Relaxed surfaces of TlNdS2 (R-3m)

Miller indices refer to the conventional cell with roughly a = 4.2 Å, c = 22.3 Å. A slab's termination, or an adsorbate's site, needn't be the most stable one. Unless it was free, the lattice is the bulk crystal's, which may come from another functional.

A (0001) slab (4 Nd, 8 S and 4 Tl atoms), relaxed in r2SCAN+rVV10:
16
Lattice="4.145 0 0 0 7.1793 0 0 0 30.3792" pbc="T T F"
Tl 0 0.138 8.126
S 2.072 6.067 9.881
S 0 2.328 9.991
Nd 0 4.768 11.397
Nd 2.072 1.21 11.539
S 2.072 3.656 12.972
S 0 7.112 13.045
Tl 2.072 5.962 15.134
Tl 0 2.414 15.245
S 2.072 1.264 17.334
S 0 4.72 17.407
Nd 0 7.166 18.84
Nd 2.072 3.607 18.982
S 2.072 6.048 20.388
S 0 2.309 20.498
Tl 2.072 1.058 22.253

A (0001) slab (2 Nd, 4 S and 2 Tl atoms), relaxed in r2SCAN+rVV10 with the first 3 atoms held:
8
Lattice="4.145 0 0 -2.0725 3.5897 0 0 0 28.206" pbc="T T F"
Nd 2.072 1.197 11.475
S 0 0 13.016
Tl 0 2.393 15.19
Tl 0 0 7.913
S 0 2.393 9.773
S 2.072 1.197 16.979
Nd 0 0 18.755
S 0 2.393 20.05
